Relaxed surfaces of ONaAcTe (P4/nmm)

Miller indices refer to the conventional cell with roughly a = 4.5 Å, c = 10.1 Å. A slab's termination, or an adsorbate's site, needn't be the most stable one. Unless it was free, the lattice is the bulk crystal's, which may come from another functional.

A (001) slab (8 Ac, 8 Na, 8 O and 8 Te atoms), relaxed in r2SCAN+rVV10:
32
Lattice="4.417 0 0 0 8.834 0 0 0 36.5283" pbc="T T F"
Na 3.322 0.792 8.432
Na 3.322 5.803 8.432
Te 1.114 7.714 9.164
Te 3.326 3.297 10.061
Ac 1.117 1.143 11.911
Ac 1.117 5.45 11.911
O 1.117 7.714 13.046
O 3.325 1.064 13.07
O 3.325 5.53 13.07
O 1.117 3.296 13.169
Ac 3.325 3.297 14.288
Ac 3.325 7.714 14.266
Te 1.115 1.082 16.201
Te 1.115 5.51 16.196
Na 3.322 1.084 18.278
Na 1.112 3.298 18.271
Na 3.322 5.507 18.271
Na 1.112 7.71 18.279
Te 3.319 3.3 20.348
Te 3.319 7.706 20.353
Ac 1.107 1.086 22.262
Ac 1.107 5.503 22.284
O 3.315 1.087 23.381
O 1.107 3.319 23.479
O 3.316 5.503 23.503
O 1.107 7.687 23.48
Ac 3.315 3.24 24.638
Ac 3.315 7.767 24.638
Te 1.106 1.086 26.489
Te 3.298 5.503 27.385
Na 1.09 3.592 28.118
Na 1.09 7.414 28.118

A (001) slab (12 Ac, 12 Na, 12 O and 12 Te atoms), relaxed in r2SCAN+rVV10 with the first 20 atoms held:
48
Lattice="4.417 0 0 0 8.834 0 0 0 46.8924" pbc="T T F"
Na 3.313 1.104 18.264
Na 1.104 3.313 18.264
Na 3.313 5.521 18.264
Na 1.104 7.73 18.264
Te 3.313 3.313 20.34
Te 3.313 7.73 20.34
Ac 1.104 1.104 22.265
Ac 1.104 5.521 22.265
O 3.313 1.104 23.446
O 1.104 3.313 23.446
O 3.313 5.521 23.446
O 1.104 7.73 23.446
Ac 3.313 3.313 24.627
Ac 3.313 7.73 24.627
Te 1.104 1.104 26.552
Te 1.104 5.521 26.552
Na 3.313 1.104 28.628
Na 1.104 3.313 28.628
Na 3.313 5.521 28.628
Na 1.104 7.73 28.628
Na 3.316 0.809 8.421
Na 3.316 5.82 8.421
Te 1.108 7.731 9.154
Te 3.32 3.314 10.05
Ac 1.111 1.16 11.901
Ac 1.111 5.467 11.901
O 1.111 7.731 13.036
O 3.319 1.081 13.06
O 3.319 5.547 13.059
O 1.111 3.313 13.158
Ac 3.319 3.314 14.277
Ac 3.319 7.731 14.255
Te 1.109 1.099 16.191
Te 1.109 5.527 16.186
Te 3.313 3.317 30.702
Te 3.313 7.724 30.707
Ac 1.101 1.103 32.615
Ac 1.101 5.52 32.637
O 3.309 1.104 33.734
O 1.101 3.336 33.833
O 1.101 7.704 33.833
O 3.31 5.52 33.857
Ac 3.309 3.257 34.992
Ac 3.309 7.784 34.992
Te 1.1 1.103 36.842
Te 3.293 5.52 37.739
Na 1.084 3.609 38.471
Na 1.084 7.431 38.471
